Relaxed structures from a DFT study of the reaction N (adatom) + Si (top layer) → N (top layer) + Si (adatom) (an adatom's exchange into the top layer) on clean Si(001)-2×1, strained by +3.0% in its plane

They can include metastable forms and reference structures, such as a clean host or a free molecule. Learned potentials proposed many of the starting structures, and made any amorphous part.

A slab (H32NSi112, net moment 1 μB), relaxed in r2SCAN+rVV10 with the first 64 atoms held:
145
Lattice="15.836 0 0 0 15.836 0 0 0 22.5" pbc="T T F"
H 1.98 0.826 6
H 5.939 0.826 6
H 9.898 0.826 6
H 13.857 0.826 6
H 1.98 3.134 6
H 5.939 3.134 6
H 9.898 3.134 6
H 13.857 3.134 6
H 1.98 4.785 6
H 5.939 4.785 6
H 9.898 4.785 6
H 13.857 4.785 6
H 1.98 7.093 6
H 5.939 7.093 6
H 9.898 7.093 6
H 13.857 7.093 6
H 1.98 8.743 6
H 5.939 8.743 6
H 9.898 8.743 6
H 13.857 8.743 6
H 1.98 11.052 6
H 5.939 11.052 6
H 9.898 11.052 6
H 13.857 11.052 6
H 1.98 12.703 6
H 5.939 12.703 6
H 9.898 12.703 6
H 13.857 12.703 6
H 1.98 15.011 6
H 5.939 15.011 6
H 9.898 15.011 6
H 13.857 15.011 6
Si 1.98 1.98 6.943
Si 5.939 1.98 6.943
Si 9.898 1.98 6.943
Si 13.857 1.98 6.943
Si 1.98 5.939 6.943
Si 5.939 5.939 6.943
Si 9.898 5.939 6.943
Si 13.857 5.939 6.943
Si 1.98 9.898 6.943
Si 5.939 9.898 6.943
Si 9.898 9.898 6.943
Si 13.857 9.898 6.943
Si 1.98 13.857 6.943
Si 5.939 13.857 6.943
Si 9.898 13.857 6.943
Si 13.857 13.857 6.943
Si 0 1.98 8.273
Si 3.959 1.98 8.273
Si 7.918 1.98 8.273
Si 11.877 1.98 8.273
Si 0 5.939 8.273
Si 3.959 5.939 8.273
Si 7.918 5.939 8.273
Si 11.877 5.939 8.273
Si 0 9.898 8.273
Si 3.959 9.898 8.273
Si 7.918 9.898 8.273
Si 11.877 9.898 8.273
Si 0 13.857 8.273
Si 3.959 13.857 8.273
Si 7.918 13.857 8.273
Si 11.877 13.857 8.273
Si 15.804 0 9.612
Si 3.987 3.965 9.617
Si 7.884 3.969 9.619
Si 11.868 3.971 9.628
Si 15.781 3.959 9.592
Si 3.982 7.91 9.575
Si 7.902 7.918 9.59
Si 11.93 7.906 9.584
Si 15.815 7.913 9.598
Si 3.967 11.884 9.582
Si 7.888 11.875 9.597
Si 11.929 11.886 9.571
Si 15.811 11.88 9.586
Si 4.008 15.829 9.61
Si 7.902 15.83 9.61
Si 11.885 15.829 9.629
Si 1.995 0.007 10.839
Si 1.949 3.961 10.822
Si 1.993 7.906 10.832
Si 9.929 7.921 10.81
Si 1.969 11.88 10.836
Si 9.931 11.895 10.793
Si 9.86 4.011 10.917
Si 9.877 15.797 10.907
Si 13.85 -0.001 11.043
Si 13.836 3.958 11.023
Si 5.925 7.898 10.966
Si 13.874 7.906 11.016
Si 5.903 11.893 10.985
Si 13.872 11.885 10.991
Si 5.968 15.815 11.041
Si 5.942 3.975 11.058
Si 10.036 9.919 12.007
Si 1.967 1.989 12.111
Si 1.973 5.931 12.111
Si 1.997 9.896 12.106
Si 2 13.855 12.124
Si 9.865 1.98 12.157
Si 9.867 6.024 12.205
Si 9.899 13.794 12.189
Si 5.821 9.886 12.281
Si 5.928 1.97 12.413
Si 13.859 1.99 12.42
Si 13.878 5.93 12.41
Si 5.933 5.988 12.435
Si 13.872 9.905 12.35
Si 5.965 13.817 12.434
Si 13.831 13.836 12.404
Si 7.999 9.836 13.175
Si 3.83 1.901 13.611
Si 8 1.955 13.648
Si 11.749 1.979 13.616
Si 0.122 2.102 13.637
Si 0.128 5.816 13.639
Si 3.827 6.034 13.621
Si 11.794 5.977 13.634
Si 3.823 9.784 13.622
Si 0.109 9.909 13.572
Si 11.821 10.007 13.571
Si 0.099 13.834 13.585
Si 3.857 13.947 13.615
Si 7.995 6.154 13.741
Si 8.046 13.583 13.707
Si 11.765 13.69 13.663
Si 1.023 0.041 14.305
Si 2.95 3.965 14.318
Si 1.036 7.87 14.304
Si 3.151 11.873 14.449
Si 8.752 4.035 14.52
Si 8.792 15.712 14.475
Si 11.048 15.761 14.533
Si 11.028 3.99 14.636
Si 8.934 8.251 14.635
Si 9.106 11.485 14.642
Si 0.861 11.87 14.639
Si 11.275 8.01 14.684
Si 3.245 0.01 14.94
Si 0.726 3.959 15.028
Si 3.252 7.904 14.992
N 8.363 9.915 14.974
Si 11.41 11.797 15.094

A slab (H32NSi112, net moment 1 μB), relaxed in r2SCAN+rVV10 with the first 64 atoms held:
145
Lattice="15.836 0 0 0 15.836 0 0 0 22.5" pbc="T T F"
H 1.98 0.826 6
H 5.939 0.826 6
H 9.898 0.826 6
H 13.857 0.826 6
H 1.98 3.134 6
H 5.939 3.134 6
H 9.898 3.134 6
H 13.857 3.134 6
H 1.98 4.785 6
H 5.939 4.785 6
H 9.898 4.785 6
H 13.857 4.785 6
H 1.98 7.093 6
H 5.939 7.093 6
H 9.898 7.093 6
H 13.857 7.093 6
H 1.98 8.743 6
H 5.939 8.743 6
H 9.898 8.743 6
H 13.857 8.743 6
H 1.98 11.052 6
H 5.939 11.052 6
H 9.898 11.052 6
H 13.857 11.052 6
H 1.98 12.703 6
H 5.939 12.703 6
H 9.898 12.703 6
H 13.857 12.703 6
H 1.98 15.011 6
H 5.939 15.011 6
H 9.898 15.011 6
H 13.857 15.011 6
Si 1.98 1.98 6.943
Si 5.939 1.98 6.943
Si 9.898 1.98 6.943
Si 13.857 1.98 6.943
Si 1.98 5.939 6.943
Si 5.939 5.939 6.943
Si 9.898 5.939 6.943
Si 13.857 5.939 6.943
Si 1.98 9.898 6.943
Si 5.939 9.898 6.943
Si 9.898 9.898 6.943
Si 13.857 9.898 6.943
Si 1.98 13.857 6.943
Si 5.939 13.857 6.943
Si 9.898 13.857 6.943
Si 13.857 13.857 6.943
Si 0 1.98 8.273
Si 3.959 1.98 8.273
Si 7.918 1.98 8.273
Si 11.877 1.98 8.273
Si 0 5.939 8.273
Si 3.959 5.939 8.273
Si 7.918 5.939 8.273
Si 11.877 5.939 8.273
Si 0 9.898 8.273
Si 3.959 9.898 8.273
Si 7.918 9.898 8.273
Si 11.877 9.898 8.273
Si 0 13.857 8.273
Si 3.959 13.857 8.273
Si 7.918 13.857 8.273
Si 11.877 13.857 8.273
Si 3.986 3.957 9.604
Si 7.913 3.969 9.632
Si 11.895 3.967 9.612
Si 15.787 3.964 9.61
Si 3.991 7.916 9.592
Si 7.878 7.908 9.58
Si 11.909 7.919 9.601
Si 15.83 7.91 9.583
Si 3.972 11.882 9.592
Si 7.853 11.888 9.576
Si 11.891 11.877 9.588
Si 15.809 11.885 9.573
Si 4.02 15.833 9.597
Si 7.925 15.827 9.624
Si 11.91 15.829 9.618
Si 15.808 15.828 9.618
Si 1.964 3.948 10.838
Si 1.993 7.916 10.838
Si 9.875 7.926 10.813
Si 1.96 11.89 10.83
Si 9.853 11.898 10.792
Si 2.011 15.83 10.822
Si 9.923 4.008 10.917
Si 9.931 15.793 10.906
Si 5.936 3.948 11.03
Si 13.828 3.969 11.044
Si 5.936 7.918 11.002
Si 13.893 7.903 10.989
Si 5.907 11.896 11.005
Si 13.868 11.898 10.964
Si 5.968 15.824 11.032
Si 13.852 15.81 11.057
Si 9.759 9.923 12.01
Si 1.99 1.966 12.11
Si 1.961 5.937 12.119
Si 1.96 9.901 12.106
Si 1.984 13.861 12.116
Si 9.926 1.976 12.155
Si 9.927 6.023 12.205
Si 9.898 13.793 12.188
Si 13.975 9.916 12.28
Si 5.936 1.967 12.416
Si 13.867 1.974 12.416
Si 5.937 5.942 12.387
Si 13.853 5.967 12.434
Si 5.923 9.91 12.352
Si 5.945 13.846 12.424
Si 13.841 13.799 12.438
Si 11.798 9.863 13.175
Si 3.838 1.852 13.634
Si 11.79 1.941 13.647
Si 0.131 2.048 13.613
Si 8.043 1.979 13.615
Si 0.116 5.841 13.618
Si 3.85 5.955 13.591
Si 8.004 5.977 13.635
Si 3.848 9.895 13.572
Si 0.136 10.011 13.623
Si 7.973 10.009 13.575
Si 0.12 13.755 13.622
Si 3.842 13.97 13.631
Si 11.798 6.151 13.743
Si 11.751 13.587 13.708
Si 8.026 13.688 13.659
Si 2.935 3.908 14.31
Si 2.918 11.929 14.312
Si 1.014 15.818 14.319
Si 11.004 4.029 14.467
Si 0.801 7.921 14.458
Si 11.035 15.709 14.542
Si 8.773 15.757 14.496
Si 3.091 7.93 14.63
Si 10.865 8.262 14.622
Si 10.691 11.496 14.65
Si 8.737 3.986 14.662
Si 8.527 8.011 14.681
Si 0.714 3.94 14.945
N 11.434 9.923 14.974
Si 0.701 11.89 14.996
Si 3.242 15.826 15.019
Si 8.382 11.8 15.098

A slab (H32NSi112, net moment 1 μB), relaxed in r2SCAN+rVV10 with the first 64 atoms held:
145
Lattice="15.836 0 0 0 15.836 0 0 0 22.5" pbc="T T F"
H 1.98 0.826 6
H 5.939 0.826 6
H 9.898 0.826 6
H 13.857 0.826 6
H 1.98 3.134 6
H 5.939 3.134 6
H 9.898 3.134 6
H 13.857 3.134 6
H 1.98 4.785 6
H 5.939 4.785 6
H 9.898 4.785 6
H 13.857 4.785 6
H 1.98 7.093 6
H 5.939 7.093 6
H 9.898 7.093 6
H 13.857 7.093 6
H 1.98 8.743 6
H 5.939 8.743 6
H 9.898 8.743 6
H 13.857 8.743 6
H 1.98 11.052 6
H 5.939 11.052 6
H 9.898 11.052 6
H 13.857 11.052 6
H 1.98 12.703 6
H 5.939 12.703 6
H 9.898 12.703 6
H 13.857 12.703 6
H 1.98 15.011 6
H 5.939 15.011 6
H 9.898 15.011 6
H 13.857 15.011 6
Si 1.98 1.98 6.943
Si 5.939 1.98 6.943
Si 9.898 1.98 6.943
Si 13.857 1.98 6.943
Si 1.98 5.939 6.943
Si 5.939 5.939 6.943
Si 9.898 5.939 6.943
Si 13.857 5.939 6.943
Si 1.98 9.898 6.943
Si 5.939 9.898 6.943
Si 9.898 9.898 6.943
Si 13.857 9.898 6.943
Si 1.98 13.857 6.943
Si 5.939 13.857 6.943
Si 9.898 13.857 6.943
Si 13.857 13.857 6.943
Si 0 1.98 8.273
Si 3.959 1.98 8.273
Si 7.918 1.98 8.273
Si 11.877 1.98 8.273
Si 0 5.939 8.273
Si 3.959 5.939 8.273
Si 7.918 5.939 8.273
Si 11.877 5.939 8.273
Si 0 9.898 8.273
Si 3.959 9.898 8.273
Si 7.918 9.898 8.273
Si 11.877 9.898 8.273
Si 0 13.857 8.273
Si 3.959 13.857 8.273
Si 7.918 13.857 8.273
Si 11.877 13.857 8.273
Si 4.005 0 9.601
Si 7.906 0 9.606
Si 11.922 0 9.606
Si 15.816 0 9.603
Si 3.972 3.955 9.592
Si 7.881 3.97 9.608
Si 11.888 3.967 9.609
Si 15.797 3.953 9.589
Si 4.009 7.918 9.587
Si 7.894 7.918 9.598
Si 11.921 7.918 9.601
Si 15.825 7.918 9.595
Si 3.971 11.881 9.593
Si 7.881 11.866 9.608
Si 11.888 11.869 9.609
Si 15.797 11.883 9.589
Si 1.997 0 10.836
Si 1.96 3.961 10.833
Si 2.01 7.918 10.819
Si 9.909 7.919 10.838
Si 1.959 11.875 10.834
Si 9.92 0 10.851
Si 9.881 3.987 10.879
Si 9.88 11.85 10.879
Si 5.958 -0.001 11.025
Si 13.875 -0.001 11.034
Si 13.85 3.94 10.999
Si 5.911 3.953 11.004
Si 5.949 7.918 11.014
Si 13.881 7.917 11.01
Si 5.91 11.882 11.004
Si 13.849 11.896 10.999
Si 1.96 1.976 12.119
Si 9.893 1.985 12.139
Si 1.987 5.943 12.1
Si 1.989 9.893 12.1
Si 1.96 13.861 12.119
Si 9.892 13.852 12.139
Si 9.871 5.987 12.17
Si 9.872 9.85 12.17
Si 5.962 1.984 12.396
Si 13.846 1.986 12.411
Si 5.902 5.925 12.372
Si 13.914 5.917 12.354
Si 5.903 9.91 12.372
Si 13.913 9.918 12.354
Si 13.845 13.849 12.411
Si 5.962 13.851 12.397
Si 11.755 1.872 13.631
Si 3.86 1.967 13.583
Si 0.107 2.082 13.614
Si 8.04 2.068 13.636
Si 0.14 5.848 13.61
Si 7.954 5.82 13.622
Si 11.858 5.875 13.587
Si 3.83 6.052 13.616
Si 3.832 9.782 13.618
Si 0.141 9.984 13.608
Si 7.955 10.018 13.623
Si 11.859 9.959 13.588
Si 0.106 13.753 13.613
Si 8.039 13.766 13.637
Si 3.859 13.868 13.582
Si 11.753 13.96 13.631
Si 8.901 -0.001 14.328
Si 10.835 3.902 14.326
Si 2.924 4.002 14.301
Si 1.027 7.916 14.298
Si 2.929 11.832 14.305
Si 10.834 11.931 14.328
Si 0.809 0 14.43
Si 3.101 -0.001 14.635
Si 8.447 7.919 14.555
Si 11.27 7.917 14.594
Si 11.141 -0.001 14.994
Si 0.707 3.967 14.967
Si 8.604 3.965 15.004
Si 3.252 7.916 15.011
Si 0.71 11.867 14.96
Si 8.603 11.871 15.01
N 9.856 7.918 15.412

A slab (H32NSi112, net moment 1 μB), relaxed in r2SCAN+rVV10 with the first 64 atoms held:
145
Lattice="15.836 0 0 0 15.836 0 0 0 22.5" pbc="T T F"
H 1.98 0.826 6
H 5.939 0.826 6
H 9.898 0.826 6
H 13.857 0.826 6
H 1.98 3.134 6
H 5.939 3.134 6
H 9.898 3.134 6
H 13.857 3.134 6
H 1.98 4.785 6
H 5.939 4.785 6
H 9.898 4.785 6
H 13.857 4.785 6
H 1.98 7.093 6
H 5.939 7.093 6
H 9.898 7.093 6
H 13.857 7.093 6
H 1.98 8.743 6
H 5.939 8.743 6
H 9.898 8.743 6
H 13.857 8.743 6
H 1.98 11.052 6
H 5.939 11.052 6
H 9.898 11.052 6
H 13.857 11.052 6
H 1.98 12.703 6
H 5.939 12.703 6
H 9.898 12.703 6
H 13.857 12.703 6
H 1.98 15.011 6
H 5.939 15.011 6
H 9.898 15.011 6
H 13.857 15.011 6
Si 1.98 1.98 6.943
Si 5.939 1.98 6.943
Si 9.898 1.98 6.943
Si 13.857 1.98 6.943
Si 1.98 5.939 6.943
Si 5.939 5.939 6.943
Si 9.898 5.939 6.943
Si 13.857 5.939 6.943
Si 1.98 9.898 6.943
Si 5.939 9.898 6.943
Si 9.898 9.898 6.943
Si 13.857 9.898 6.943
Si 1.98 13.857 6.943
Si 5.939 13.857 6.943
Si 9.898 13.857 6.943
Si 13.857 13.857 6.943
Si 0 1.98 8.273
Si 3.959 1.98 8.273
Si 7.918 1.98 8.273
Si 11.877 1.98 8.273
Si 0 5.939 8.273
Si 3.959 5.939 8.273
Si 7.918 5.939 8.273
Si 11.877 5.939 8.273
Si 0 9.898 8.273
Si 3.959 9.898 8.273
Si 7.918 9.898 8.273
Si 11.877 9.898 8.273
Si 0 13.857 8.273
Si 3.959 13.857 8.273
Si 7.918 13.857 8.273
Si 11.877 13.857 8.273
Si 7.899 0.003 9.608
Si 11.904 0.001 9.618
Si 15.804 0.001 9.609
Si 3.981 3.964 9.609
Si 7.877 3.967 9.605
Si 11.891 3.96 9.601
Si 15.791 3.958 9.596
Si 3.992 7.919 9.569
Si 7.896 7.916 9.586
Si 11.947 7.919 9.575
Si 15.826 7.92 9.593
Si 3.988 11.869 9.612
Si 7.891 11.867 9.612
Si 11.893 11.874 9.604
Si 15.798 11.881 9.594
Si 3.996 15.834 9.603
Si 1.987 -0.002 10.839
Si 1.957 3.968 10.839
Si 9.882 3.973 10.847
Si 2.007 7.919 10.819
Si 9.936 7.917 10.775
Si 1.964 11.866 10.839
Si 9.897 0.008 10.874
Si 9.892 11.849 10.869
Si 13.856 0.005 11.049
Si 5.931 3.976 11.039
Si 13.836 3.964 11.013
Si 5.922 7.918 10.973
Si 13.889 7.935 11.005
Si 5.943 11.843 11.041
Si 13.846 11.888 11.007
Si 5.951 15.831 11.027
Si 1.948 1.978 12.118
Si 1.971 5.949 12.108
Si 9.908 5.973 12.085
Si 9.952 9.839 12.114
Si 1.99 9.886 12.113
Si 9.886 13.84 12.145
Si 1.956 13.855 12.119
Si 9.862 2.006 12.162
Si 5.939 1.985 12.404
Si 13.838 2.005 12.421
Si 5.885 5.99 12.392
Si 13.868 5.955 12.366
Si 5.937 9.834 12.412
Si 13.875 9.917 12.378
Si 5.947 13.833 12.401
Si 13.842 13.845 12.422
Si 8.027 6.204 13.502
Si 8.075 9.56 13.533
Si 3.838 1.972 13.585
Si 0.102 2.089 13.621
Si 0.107 5.871 13.607
Si 3.81 6.081 13.637
Si 11.791 6.085 13.619
Si 3.837 9.756 13.637
Si 11.807 9.821 13.617
Si 0.12 9.978 13.605
Si 0.107 13.75 13.619
Si 8.02 13.72 13.641
Si 3.848 13.864 13.587
Si 11.737 13.869 13.639
Si 11.743 1.971 13.658
Si 7.992 2.082 13.674
N 8.355 7.898 14.203
Si 2.918 4.019 14.302
Si 10.882 4.062 14.346
Si 1.006 7.924 14.32
Si 2.936 11.816 14.305
Si 0.803 0.001 14.44
Si 8.825 15.828 14.393
Si 3.092 0 14.64
Si 8.76 11.641 14.602
Si 11.049 11.822 14.596
Si 8.633 4.201 14.733
Si 11.078 0 14.798
Si 9.838 7.312 14.899
Si 0.698 3.986 14.954
Si 0.715 11.856 14.952
Si 3.23 7.921 15.054
Si 12.008 8 15.171
